Relaxed structures: ReSi on amorphous ZrO2

The learned potential PET-MAD made the oxide and the electrode by melting and quenching. DFT then relaxed the atoms toward forces of 0.1 eV/Å.

A periodic stack of oxide and electrode (O84Re43Si42Zr42), relaxed in r2SCAN:
211
Lattice="10.5 0 0 0 10.5 0 0 0 26.5957" pbc="T T T"
Zr 1.751 8.053 0.134
Zr 1.831 2.474 0.243
Zr 9.429 0.154 0.286
O 0.129 9.069 0.467
Zr 7.32 2.873 0.623
Zr 9.499 5.546 0.579
O 3.005 4.089 0.714
O 0.741 6.468 0.977
O 3.413 6.589 0.997
O 5.518 9.708 1.043
O 3.209 1.264 1.214
O 0.491 3.885 1.228
O 6.013 7.137 1.319
O 0.536 1.292 1.494
O 2.794 9.149 1.484
O 5.746 4.425 1.562
O 8.163 9.365 1.617
O 5.91 1.865 1.799
O 8.433 4.222 1.821
O 8.436 1.432 1.907
Zr 2.004 5.265 2.111
O 8.81 6.729 2.11
Zr 4.349 8 2.265
Zr 6.758 0.086 2.533
Zr 2.101 0.367 2.692
Zr 7.032 5.878 2.725
Zr 10.049 2.631 2.848
Zr 9.215 8.411 3.229
Zr 5.185 3.161 3.278
O 0.512 9.426 3.326
O 3.45 4.429 3.353
O 2.69 7.008 3.446
O 0.657 4.373 3.658
O 5.301 6.789 3.693
O 5.379 9.355 3.717
O 3.649 1.824 3.799
O 1.125 1.772 3.965
O 6.643 4.359 4.075
O 6.089 1.382 4.233
O 7.949 9.819 4.215
O 2.942 9.852 4.203
O 7.727 7.244 4.258
O 10.454 7.107 4.415
O 9.194 1.967 4.664
Zr 1.546 8.338 4.854
Zr 2.434 3.278 4.983
Zr 3.929 5.919 5.024
Zr 4.405 0.391 5.161
Zr 6.297 8.184 5.217
O 4.502 3.93 5.496
Zr 10.49 5.281 5.508
Zr 7.643 1.051 5.616
O 2.161 5.282 5.615
O 3.503 7.951 5.753
O 8.588 4.983 5.878
O 0.703 3.324 6.12
O 0.903 9.848 6.077
Zr 0.329 1.298 6.197
O 2.795 1.484 6.176
O 5.656 6.426 6.168
O 6.134 10.072 6.224
Zr 6.739 4.483 6.34
O 6.826 2.55 6.568
O 9.032 0.463 6.956
Si 3.468 8.493 7.389
Si 0.596 7.092 7.517
Si 3.059 0.802 7.742
Re 1.347 9.37 8.172
Re 5.114 10.105 8.197
Re 5.149 6.955 8.259
Si 9.518 0.111 8.548
Si 2.674 6.407 8.688
Si 7.26 7.874 8.796
Si 8.417 3.936 9.001
Re 1.051 1.57 9.052
Si 6.592 5.306 9.12
Re 9.593 8.149 9.217
Si 2.221 3.801 9.268
Si 6.407 1.417 9.391
Si 0.194 5.99 9.625
Re 4.028 2.029 9.66
Re 4.223 4.956 9.997
Re 3.79 8.244 10.078
Re 8.74 1.737 10.187
Si 2.577 10.428 10.165
Re 0.019 3.725 10.316
Re 7.572 9.871 10.312
Re 8.394 6.037 10.645
Re 1.44 7.783 10.73
Re 0.168 10.02 10.739
Re 6.591 3.565 10.862
Re 5.019 10.302 10.993
Re 6.061 7.362 11.106
Si 1.048 1.63 11.5
Si 8.998 8.261 11.698
Re 2.414 3.74 11.782
Si 4.674 2.521 11.871
Re 3.483 6.243 11.977
Si 7.024 1.487 12.247
Si 8.525 4.232 12.247
Re 0.375 5.935 12.203
Si 5.971 5.259 12.519
Re 9.308 0.733 12.701
Si 4.39 8.593 12.699
Re 6.828 9.244 12.783
Re 0.546 9.092 13.021
Re 10.476 3.076 13.055
Re 8.012 6.578 13.293
Re 5.071 0.876 13.617
Si 3.245 2.725 13.753
Si 1.799 4.927 13.921
Re 2.4 7.553 14.055
Si 2.493 10.074 14.055
Si 4.217 5.626 14.217
Re 8.924 9.064 14.32
Si 10.354 7.035 14.361
Re 9.402 4.673 14.71
Si 8.902 2.092 14.758
Re 0.427 0.594 15.019
Si 6.578 7.68 15.021
Si 6.841 10.434 15.01
Re 6.437 5.15 15.126
Si 5.461 2.787 15.225
Re 4.592 9.274 15.154
Si 1.087 2.88 15.348
Re 3.177 1.3 15.606
Re 3.147 4.205 15.899
Re 4.152 6.983 16.208
Re 1.366 6.484 16.257
Re 8.741 6.999 16.318
Si 10.354 8.952 16.305
Re 2.199 9.273 16.527
Re 8.545 0.263 16.622
Re 5.5 0.886 16.929
Si 8.222 4.685 16.912
Re 9.678 2.716 16.981
Si 0.891 4.353 17.181
Si 7.303 2.36 17.3
Re 6.535 8.663 17.348
Si 0.578 0.608 17.47
Si 6.171 6.112 17.498
Si 3.859 2.601 17.67
Si 4.234 8.805 18.025
Si 3.838 5.378 18.098
Si 3.007 0.509 18.18
Si 8.847 8.721 18.215
Si 10.272 6.739 18.294
Re 2.371 7.279 18.389
Si 7.086 0.272 18.549
O 2.691 0.303 19.877
O 9.914 6.141 19.851
O 7.354 0.412 20.155
O 1.844 7.25 20.328
Zr 6.759 8.513 20.305
O 1.472 3.942 20.551
O 6.457 6.672 20.703
Zr 1.575 1.918 20.77
O 8.07 3.695 20.768
O 4.476 4.592 20.837
O 10.06 2.174 20.884
Zr 2.974 8.873 20.939
O 5.046 9.458 20.906
Zr 9.94 4.425 21.159
Zr 6.359 4.77 21.215
Zr 2.774 5.504 21.169
Zr 10.224 7.671 21.47
O 8.414 8.623 21.543
Zr 8.124 1.695 21.632
O 1.015 9.341 21.568
O 3.408 2.094 21.746
O 6.115 2.512 21.923
Zr 4.964 0.725 22.018
O 0.872 6.119 22.249
O 3.58 7.257 22.273
O 8.855 5.977 22.401
O 6.864 0.164 22.7
O 3.284 9.868 22.8
O 1.323 1.535 22.941
O 9.443 0.602 22.991
O 10.422 3.833 22.991
O 2.705 4.525 23.037
O 6.382 4.918 23.222
O 8.121 2.7 23.544
O 10.162 8.501 23.548
Zr 8.258 9.431 23.516
Zr 1.112 10.046 23.574
Zr 2.988 2.635 23.728
O 4.757 1.471 23.906
Zr 6.197 3.007 24.13
Zr 1.081 5.287 24.075
O 7.16 7.786 24.065
Zr 7.917 5.905 24.209
Zr 3.8 7.953 24.161
Zr 9.978 2.248 24.252
O 1.307 3.35 25.025
O 4.397 3.825 25.008
O 2.334 6.622 25.039
O 2.258 9.082 25.02
O 9.801 5.317 25.144
O 5.032 9.389 25.134
O 0.228 0.549 25.247
O 2.845 1.366 25.399
O 5.108 6.831 25.371
O 8.028 9.8 25.585
O 6.982 4.318 25.698
O 6.251 1.723 25.858
Zr 4.601 0.595 26.139
O 9.023 2.243 26.13
O 8.049 6.749 26.205
Zr 6.656 8.268 26.208
Zr 4.684 5.175 26.486

A periodic stack of oxide and electrode (O84Re43Si42Zr42), relaxed in r2SCAN:
211
Lattice="10.5 0 0 0 10.5 0 0 0 27.2009" pbc="T T T"
Zr 6.402 8.41 0.126
Zr 3.953 0.059 0.182
Zr 7.832 1.621 0.578
Zr 3.66 3.249 0.885
O 5.764 6.57 1.048
O 4.559 8.784 1.02
O 6.924 10.305 0.984
O 7.345 3.74 1.096
O 2.165 10.167 1.131
O 10.075 4.887 1.19
O 1.793 2.46 1.263
O 9.69 2.411 1.355
Zr 9.63 6.821 1.362
O 4.585 1.46 1.635
O 7.942 8.113 1.574
O 1.899 7.134 1.836
O 10.284 10.391 1.82
O 3.846 4.747 2.188
Zr 3.937 6.988 2.152
Zr 1.389 8.919 2.623
O 7.725 1.46 2.708
Zr 8.678 3.824 2.741
Zr 8.37 9.73 2.664
Zr 0.846 1.656 2.821
O 10.053 8.031 3.002
O 8.761 5.855 3.135
Zr 5.686 1.052 3.485
O 3.228 8.55 3.461
O 10.3 3.094 3.77
O 6.64 9.702 3.77
O 2.404 2.469 3.897
O 5.607 3.01 3.936
O 4.788 6.47 3.866
O 1.269 10.454 4.04
Zr 4.189 4.587 4.277
O 4.113 0.469 4.716
O 8.101 3.743 4.733
O 9.054 9.536 4.693
O 2.425 5.312 4.832
Zr 9.293 6.999 4.805
Zr 3.597 9.033 5.365
O 6.649 1.095 5.509
Zr 2.545 1.572 5.641
O 0.611 7.843 5.642
O 7.572 7.431 5.739
Zr 9.933 3.339 5.79
O 5.699 4.991 5.804
O 10.115 5.453 5.801
Zr 7.301 9.686 5.84
O 0.359 1.455 5.889
Zr 6.554 3.081 5.932
O 4.115 2.988 6.022
Zr 0.185 9.896 6.102
O 5.453 8.886 6.168
Zr 1.676 6.035 6.437
O 3.531 7.217 6.358
O 2.267 10.081 6.41
O 1.359 3.73 6.59
Zr 5.587 6.828 6.6
O 8.386 2.735 6.995
O 8.909 9.881 7.18
Si 4.115 3.147 7.689
Si 1.549 3.584 8.263
Si 8.265 2.35 8.655
Si 1.128 0.093 9.019
Si 4.661 0.157 9
Si 6.53 7.774 9.074
Re 9.111 10.476 9.122
Re 3.45 4.839 9.209
Si 5.955 5.146 9.237
Si 2.304 6.994 9.233
Re 2.906 1.785 9.323
Re 5.798 2.724 9.274
Si 8.98 6.642 9.609
Re 0.142 2.332 9.82
Re 0.521 5.175 9.84
Re 0.341 8.203 9.827
Re 6.931 0.495 10.025
Re 8.533 4.297 10.22
Re 5.101 8.89 10.743
Re 2.665 9.842 10.838
Si 4.306 6.448 10.942
Si 2.269 3.678 10.968
Re 8.149 8.725 10.958
Si 8.803 1.729 11.157
Re 6.834 6.381 11.15
Re 4.613 1.112 11.347
Re 0.043 10.453 11.379
Re 4.984 4.023 11.548
Si 1.584 5.982 11.764
Si 6.672 2.182 12.123
Re 9.67 6.469 12.09
Re 2.18 1.61 12.223
Re 10.38 3.757 12.162
Si 1.007 8.313 12.202
Re 7.692 4.457 12.602
Re 6.719 10.127 12.704
Si 5.631 7.929 12.8
Re 3.183 7.47 12.927
Re 3.982 9.981 13.246
Re 2.765 4.417 13.31
Re 9.522 9.181 13.38
Re 8.827 1.682 13.537
Re 5.172 5.572 13.597
Re 7.738 7.25 13.652
Si 0.566 0.71 13.753
Re 4.68 2.377 13.764
Si 0.872 5.889 14.101
Si 2.392 2.264 14.56
Si 7.006 2.963 14.604
Re 9.339 4.775 14.595
Re 1.126 8.542 14.938
Si 7.764 10.053 14.917
Si 4.691 7.855 15.058
Si 7.041 5.534 15.218
Si 9.504 7.254 15.242
Re 2.924 6.302 15.426
Si 3.974 4.025 15.532
Re 5.406 10.209 15.491
Si 3.022 10.092 15.573
Re 9.94 0.009 15.81
Si 9.603 2.612 15.76
Re 1.4 3.888 16.235
Re 6.834 8.009 16.309
Si 1.149 1.587 16.623
Si 6.367 1.679 16.617
Re 3.845 1.78 16.688
Re 5.19 5.803 16.819
Re 7.673 3.876 16.943
Si 9.917 5.317 16.952
Si 1.605 7.472 17.252
Re 4.049 8.353 17.399
Re 9.642 7.936 17.469
Re 7.667 10.164 17.508
Si 5.249 3.579 17.602
Re 1.629 9.986 17.616
Si 2.892 5.428 17.786
Si 7.769 6.15 17.876
Si 8.521 1.914 17.977
Si 5.166 10.447 18.022
Si 9.919 10.382 18.375
Si 1.749 3.283 18.579
Si 5.719 7.271 18.675
Si 2.957 1.275 19.012
Si 7.762 8.341 19.022
Si 2.89 8.956 19.442
O 0.739 3.763 19.892
Zr 1.04 5.936 19.934
O 2.034 7.749 20.342
O 9.799 6.174 20.723
O 7.859 8.536 20.685
O 3.72 9.329 20.883
O 8.158 1.987 21.161
O 10.371 0.497 21.357
O 5.037 2.799 21.358
Zr 8.294 10.473 21.47
Zr 0.39 2.466 21.584
O 2.264 5.534 21.582
Zr 4.21 0.759 21.693
O 4.863 6.062 21.819
O 2.377 2.563 21.927
O 6.12 0.014 22.035
Zr 6.939 3.308 22.019
Zr 8.63 7.059 22.013
Zr 3.337 7.414 21.996
Zr 3.641 4.163 22.313
O 9.681 8.758 22.352
O 7.586 5.231 22.484
O 9.96 3.689 22.81
O 2.647 0.188 22.941
Zr 0.745 9.784 23.001
O 7.116 7.815 23.348
O 2.004 8.171 23.441
O 4.684 8.454 23.355
O 8.155 0.108 23.531
O 5.364 4.124 23.487
O 0.464 1.355 23.626
O 4.612 1.418 23.829
O 7.589 2.723 23.814
Zr 5.808 6.216 23.777
O 3.597 6.169 23.941
O 9.424 6.565 23.953
Zr 6.302 9.601 23.996
O 2.854 3.589 24.254
Zr 8.969 4.548 24.321
Zr 2.505 1.555 24.529
Zr 9.212 1.322 24.814
O 10.387 9.633 24.904
Zr 5.521 2.764 25.074
O 7.055 4.995 25.112
Zr 3.516 8.256 25.083
Zr 2.196 5.346 25.282
O 0.258 4.923 25.449
Zr 9.211 7.935 25.43
O 5.475 7.101 25.654
O 7.573 8.986 25.655
O 5.071 9.669 25.796
O 2.493 10.029 25.776
O 9.135 3.097 25.885
O 0.912 1.647 26.049
O 6.785 1.622 26.041
O 2.536 7.041 26.237
O 3.8 1.855 26.27
O 9.155 0.507 26.654
O 5.035 4.05 26.673
O 8.332 6.574 26.83
O 2.301 4.281 26.928
Zr 0.585 10.233 26.915
Zr 0.352 3.464 27.137
Zr 6.643 5.237 27.096
O 10.385 8.234 27.129

A periodic stack of oxide and electrode (O84Re43Si42Zr42), relaxed in r2SCAN:
211
Lattice="10.5 0 0 0 10.5 0 0 0 26.4605" pbc="T T T"
O 9.03 4.396 0.045
O 0.47 1.31 0.281
Zr 7.742 2.705 0.262
O 0.073 7.119 0.309
Zr 1.534 5.676 0.488
O 4.724 6.931 0.544
Zr 2.159 2.421 0.608
O 5.896 1.82 0.747
O 8.328 0.877 0.873
O 6.493 4.455 0.857
O 7.764 6.788 1.188
O 6.535 9.269 1.286
O 2.347 7.288 1.429
O 3.491 1.405 1.684
Zr 4.791 3.659 1.75
O 2.593 4.176 1.686
O 9.221 9.238 1.78
Zr 9.894 0.807 2.142
Zr 8.778 5.224 2.117
O 3.894 9.217 2.124
Zr 5.395 0.263 2.158
O 0.344 5.157 2.156
O 8.671 2.987 2.299
Zr 0.407 7.959 2.294
O 1.001 9.94 2.407
O 1.06 2.066 2.568
Zr 3.893 7.27 2.909
Zr 7.591 8.333 2.9
O 4.535 5.267 3.015
O 9.326 6.996 3.131
O 5.391 2.429 3.183
O 5.945 7.292 3.302
Zr 2.414 0.584 3.388
O 6.85 10.249 3.529
Zr 1.46 3.91 3.69
O 1.74 7.621 3.846
O 7.584 4.795 3.893
O 9.223 0.881 4.024
O 4.32 0.203 4.215
O 2.84 2.471 4.341
Zr 8.441 2.851 4.431
O 10.235 3.643 4.618
Zr 5.93 5.716 4.75
O 7.944 8.423 4.863
O 2.291 5.121 4.971
O 4.096 7.46 5
O 1.727 0 5.141
Zr 4.743 2.294 5.205
O 6.749 1.831 5.277
Zr 7.659 10.464 5.481
O 5.043 4.167 5.559
Zr 2.006 6.876 5.73
Zr 4.249 9.488 5.872
Zr 0.242 0.57 6.337
O 9.014 1.696 6.279
O 0.023 6.76 6.257
O 6.087 9.544 6.371
O 9.462 9.522 6.371
O 6.858 6.291 6.459
Zr 8.638 7.453 6.54
O 4.059 0.87 6.933
O 2.693 8.59 6.865
Si 0.969 2.703 8.098
Si 1.647 8.766 8.205
Re 8.928 1.997 8.348
Re 0.471 6.684 8.35
Si 6.883 3.462 8.463
Re 9.496 9.406 8.495
Si 3.688 0.774 8.604
Si 9.709 4.402 8.561
Re 6.557 6.181 8.559
Si 7.36 0.119 8.926
Si 4.11 5.407 9
Re 1.175 0.55 9.103
Re 1.688 4.724 9.177
Si 8.745 7.11 9.193
Si 4.97 7.943 9.462
Si 5.031 2.427 9.796
Re 2.986 9.348 10.15
Si 2.209 2.457 10.287
Re 7.873 4.908 10.261
Re 5.398 10.454 10.379
Re 10.215 2.857 10.505
Re 7.235 8.556 10.459
Re 7.416 2.091 10.619
Re 2.595 6.765 10.562
Re 0.25 8.439 10.639
Re 9.319 0.233 10.657
Re 10.495 5.735 10.85
Re 5.493 5.985 10.947
Re 3.775 4.041 11.243
Re 1.235 0.383 11.687
Si 8.606 7.066 11.84
Si 6.461 3.997 12.07
Re 4.578 8.112 12.072
Si 3.645 0.008 12.298
Re 5.196 1.826 12.353
Si 1.649 4.74 12.354
Si 1.963 8.623 12.412
Re 7.506 0.255 12.529
Si 9.027 2.194 12.538
Re 8.951 4.702 12.705
Re 2.446 2.232 12.929
Si 3.959 5.861 13.015
Si 6.906 8.38 12.95
Re 9.896 9.539 13.136
Re 0.286 6.909 13.217
Re 0.24 3.153 14.012
Re 4.86 3.704 14.09
Re 5.227 9.829 14.145
Si 0.904 0.65 14.193
Si 6.896 5.084 14.219
Si 6.519 1.513 14.4
Re 8.441 7.004 14.367
Re 3.182 7.947 14.375
Re 2.016 5.821 14.679
Re 8.975 1.262 14.85
Re 3.554 0.936 15.047
Si 9.123 4.629 15.154
Si 2.544 3.424 15.265
Si 6.588 8.529 15.629
Si 9.296 9.402 15.582
Si 1.883 9.49 15.842
Re 7.206 3.266 15.985
Si 0.067 6.915 16.058
Si 4.94 2.465 16.412
Si 0.31 2.764 16.51
Re 4.3 8.947 16.546
Re 6.385 0.399 16.584
Si 3.423 6.661 16.671
Si 7.059 5.44 16.805
Re 8.21 7.483 17.072
Re 4.757 4.724 17.199
Re 1.443 5.019 17.215
Re 9.023 1.201 17.336
Re 2.62 2.376 17.436
Re 0.107 9.02 17.59
Si 4.196 0.561 17.727
Si 5.687 7.178 17.741
Si 0.9 0.834 17.953
Si 8.365 3.326 18.107
Si 9.659 5.387 18.091
Si 7.924 9.64 18.162
Si 2.602 9.014 18.314
Si 1.183 6.986 18.574
Si 3.02 4.276 18.786
Si 9.313 7.448 19.155
O 7.295 3.438 19.515
O 5.666 6.935 19.506
Zr 5.455 4.678 19.755
O 7.467 9.743 19.884
Zr 6.758 1.345 20.067
O 5.015 2.636 20.302
O 1.437 6.89 20.301
O 3.387 4.838 20.355
O 5.196 0.053 20.689
O 0.196 3.218 20.726
O 8.815 7.648 20.724
Zr 5.59 8.526 20.706
O 0.268 10.055 20.894
Zr 1.289 4.927 21.04
Zr 8.694 3.697 21.084
Zr 1.962 8.876 21.08
O 8.716 1.538 21.151
O 6.989 5.064 21.607
O 9.75 5.387 21.616
Zr 8.95 9.558 21.582
O 2.481 0.283 21.749
Zr 0.738 1.501 21.702
O 3.86 8.064 21.709
Zr 4.194 1.493 21.848
O 2.494 2.797 21.937
O 6.549 2.304 22.15
O 6.546 7.863 22.343
O 7.339 10.264 22.571
Zr 8.362 6.487 22.718
O 1.82 5.224 22.923
O 1.501 8.005 22.924
O 9.957 0.495 23.126
O 8.576 3.567 23.134
O 9.279 8.244 23.144
Zr 6.077 4.118 23.302
Zr 3.226 6.892 23.386
O 4.784 0.276 23.522
Zr 7.971 1.492 23.494
O 0.707 2.586 23.635
O 4.444 2.709 23.551
O 4.298 5.164 23.574
Zr 2.647 3.556 23.907
Zr 6.038 9.238 23.916
O 7.015 5.611 24.311
O 9.782 6.01 24.261
O 4.42 8.043 24.528
Zr 9.908 3.992 24.701
Zr 0.29 7.838 24.695
O 6.623 2.786 24.836
Zr 0.645 0.596 24.929
O 7.026 0.242 25.033
O 2.561 1.563 25.115
O 9.108 2.114 25.177
O 2.205 6.748 25.233
Zr 4.854 1.499 25.33
O 7.111 8.1 25.286
O 1.788 9.365 25.381
O 9.802 9.519 25.384
O 1.33 4.055 25.65
O 3.967 3.284 26.173
Zr 6.449 6.342 26.248
O 4.553 10.196 26.199
Zr 3.46 8.553 26.366
Zr 8.048 9.543 26.44

A periodic stack of oxide and electrode (O84Re43Si42Zr42), relaxed in r2SCAN:
211
Lattice="10.5 0 0 0 10.5 0 0 0 27.072" pbc="T T T"
O 4.53 2.311 0.075
O 2.593 0.307 0.44
Zr 6.981 5.532 0.4
Zr 3.634 7.217 0.418
Zr 8.848 8.857 0.369
O 4.862 8.893 0.557
Zr 9.875 3.897 0.654
O 8.468 2.176 0.773
O 1.101 2.577 0.818
O 1.905 8.065 0.977
O 0.718 5.19 1.129
Zr 6.422 2.102 1.192
O 5.141 6.077 1.178
O 7.364 7.59 1.173
O 10.497 10.298 1.156
O 3.115 3.961 1.693
O 9.857 7.713 1.681
O 6.245 4.005 1.799
O 7.885 10.059 1.828
O 8.443 5.179 1.938
O 5.234 0.659 1.96
Zr 1.93 9.744 2.139
Zr 6.02 9.17 2.324
Zr 9.331 1.044 2.518
Zr 1.05 6.649 2.461
O 9.858 3.087 2.747
O 3.269 6.702 2.655
Zr 4.415 4.909 2.84
Zr 1.618 3.043 2.933
Zr 8.422 7.091 3.129
O 1.087 0.92 3.175
O 7.402 1.905 3.176
O 3.9 9.393 3.17
Zr 7.82 3.935 3.534
O 1.558 4.897 3.646
O 6.386 7.658 3.622
O 1.508 8.521 3.638
O 3.582 2.621 3.71
O 10.252 6.65 3.97
Zr 4.376 0.82 4.184
O 5.859 4.229 4.154
O 6.264 10.197 4.27
O 9.35 0.796 4.523
O 8.043 5.613 4.594
Zr 3.359 7.689 4.611
O 8.655 8.474 4.611
O 3.814 5.429 4.873
O 1.148 2.809 5.149
O 2.835 0.262 5.258
Zr 0.908 0.739 5.281
Zr 7.441 1.136 5.337
O 5.465 1.885 5.598
O 7.93 3.198 5.595
Zr 1.742 4.825 5.685
O 1.847 6.988 5.747
Zr 6.811 8.471 5.675
Zr 10.266 7.723 5.802
O 4.816 8.208 5.819
Zr 5.035 3.901 5.917
O 0.32 9.576 6.205
O 10.324 5.43 6.31
O 7.379 10.13 6.598
Zr 8.314 5.015 6.67
O 6.097 5.391 6.828
O 8.294 7.184 6.813
O 3.199 3.884 6.855
Re 0.337 5.215 8.324
Si 2.688 4.106 8.482
Si 6.112 5.774 8.509
Si 5.963 2.373 8.778
Si 9.382 3.218 8.772
Si 0.222 7.633 8.844
Re 8.311 6.896 8.957
Si 7.802 9.255 9.294
Re 8.102 1.168 9.414
Si 3.583 7.947 9.584
Si 2.826 0.25 9.679
Re 5.496 0.063 9.86
Re 3.782 2.408 9.911
Re 7.334 4.175 9.889
Re 4.271 5.453 10.018
Re 1.834 6.115 10.149
Re 5.942 7.848 10.113
Re 1.025 3.236 10.215
Si 10.049 10.313 10.225
Re 1.519 8.899 10.44
Re 9.63 5.083 10.661
Re 9.591 7.878 11.181
Re 6.36 1.88 11.342
Re 9.405 2.104 11.268
Si 7.496 6.306 11.444
Si 2.893 4.023 11.54
Si 5.506 4.174 11.557
Re 4.048 9.489 11.592
Re 7.402 9.92 11.736
Re 1.758 1.063 11.836
Si 4.146 6.984 11.865
Si 4.072 1.713 12.377
Si 0.593 4.1 12.411
Si 1.171 6.973 12.375
Re 7.992 3.918 12.582
Re 10.018 10.303 12.716
Re 6.109 8.074 12.852
Re 9.524 5.905 13.279
Si 8.646 8.389 13.43
Re 7.798 1.455 13.538
Si 3.123 10.07 13.699
Re 5.632 0.204 13.8
Re 2.54 3.206 13.832
Re 5.544 3.251 13.78
Si 6.671 5.685 13.777
Re 3.027 7.518 13.932
Re 10.141 2.946 14.193
Si 3.946 5.316 14.393
Si 0.869 8.859 14.508
Re 1.367 0.888 14.582
Re 1.361 5.391 14.7
Si 9.476 0.607 14.926
Si 7.843 3.469 15.097
Si 5.084 8.373 15.06
Re 7.47 7.393 15.28
Si 9.991 7.108 15.433
Re 3.757 1.143 15.617
Re 6.141 2.037 16.045
Si 3.895 3.495 16.048
Re 5.848 4.827 16.142
Si 9.927 4.101 16.223
Re 2.787 9.259 16.224
Si 8.252 9.367 16.269
Re 1.583 2.974 16.496
Re 3.068 6.533 16.545
Re 5.871 9.869 16.724
Re 10.455 10.344 16.9
Si 7.746 5.894 17.097
Re 0.773 5.741 17.253
Si 7.902 0.908 17.524
Si 1.143 8.12 17.469
Si 2.297 0.797 17.656
Si 10.219 2.063 17.722
Re 8.082 3.481 17.689
Re 9.26 7.689 17.775
Si 4.696 1.177 17.999
Si 4.317 8.443 18.035
Si 4.807 5.812 18.153
Si 5.709 3.445 18.298
Si 2.616 4.404 18.268
Si 7.197 8.949 18.718
Si 8.984 5.584 19.01
Si 9.408 9.819 19.011
Re 0.207 3.951 19.192
O 4.033 8.83 19.709
Si 8.832 2.472 19.783
Zr 3.194 0.269 20.409
O 7.916 5.649 20.353
O 1.707 7.385 20.435
O 10.148 9.749 20.507
O 2.494 1.978 20.819
Zr 5.893 5.286 20.993
O 3.765 5.56 21.006
O 5.669 7.247 21.038
O 0.617 4.354 21.137
Zr 2.647 3.887 21.191
Zr 3.508 7.494 21.342
O 8.128 2.8 21.36
Zr 6.171 9.226 21.408
O 7.48 0.273 21.467
O 4.953 0.489 21.47
O 5.02 3.394 21.606
Zr 0.428 8.077 21.688
Zr 9.125 4.767 21.782
Zr 9.485 0.717 21.934
O 2.256 9.604 21.877
Zr 6.316 1.96 22.111
O 9.776 6.615 22.626
O 0.303 1.956 22.699
O 7.072 4.972 22.673
O 4.527 8.683 22.784
O 10.063 9.488 22.976
O 2.088 7.381 23.143
O 2.302 4.234 23.156
O 7.121 8.572 23.157
O 4.804 6.141 23.559
O 8.374 0.873 23.788
O 9.394 4.233 23.769
Zr 2.771 9.269 23.947
O 6.452 2.514 24.015
Zr 0.728 3.251 24.09
Zr 5.976 4.531 24.429
Zr 8.61 9.405 24.408
Zr 2.995 5.79 24.485
Zr 5.669 8.023 24.574
Zr 9.741 6.056 24.803
O 4.446 10.055 24.919
O 4.133 4.09 25.05
O 0.962 5.253 25.066
O 1.434 10.158 25.065
O 3.593 7.713 25.338
O 1.981 2.317 25.425
Zr 7.947 1.933 25.534
O 9.614 7.959 25.547
O 6.372 6.267 25.59
O 7.117 8.858 25.732
O 9.969 2.619 25.803
O 9.201 0.076 26.078
O 6.922 3.728 26.235
Zr 0.722 0.883 26.479
O 6.529 0.908 26.543
O 8.934 5.34 26.477
O 2.967 5.572 26.57
Zr 4.51 0.258 26.777
Zr 2.999 3.484 26.792
